Relaxed structures from a DFT study of gaseous SiMe2(OH)2; name: dihydroxydimethylsilane

They can include metastable forms and fragments. An ion may have rearranged or come apart. Learned potentials proposed many of the starting structures.

The neutral form of SiMe2(OH)2 (2 C, 8 H, 2 O and 1 Si atoms, singlet), relaxed in ωB97X-D3(BJ):
13
pbc="F F F"
Si -0.268 -0.13 -0.175
C -0.027 -0.373 1.65
H -0.832 -0.994 2.075
H 0.936 -0.866 1.859
H -0.04 0.595 2.176
C 1.071 0.883 -0.969
H 1.137 1.88 -0.506
H 0.879 1.015 -2.046
H 2.048 0.386 -0.862
O -1.749 0.599 -0.309
H -2.047 0.821 -1.195
O -0.243 -1.571 -0.992
H -0.866 -2.245 -0.707

The cation of SiMe2(OH)2 (2 C, 8 H, 2 O and 1 Si atoms, charge +1, doublet), relaxed in ωB97X-D3(BJ):
13
pbc="F F F"
Si -0.294 -0.501 -0.117
C 0.509 0.778 1.46
H 0.102 1.753 1.166
H 1.581 0.606 1.303
H 0.032 0.268 2.307
C 0.399 0.357 -1.583
H 0.063 -0.212 -2.468
H 1.498 0.342 -1.554
H 0.037 1.392 -1.66
O -1.856 -0.475 0.22
H -2.505 0.163 -0.098
O 0.423 -1.872 0.269
H 0.011 -2.599 0.755
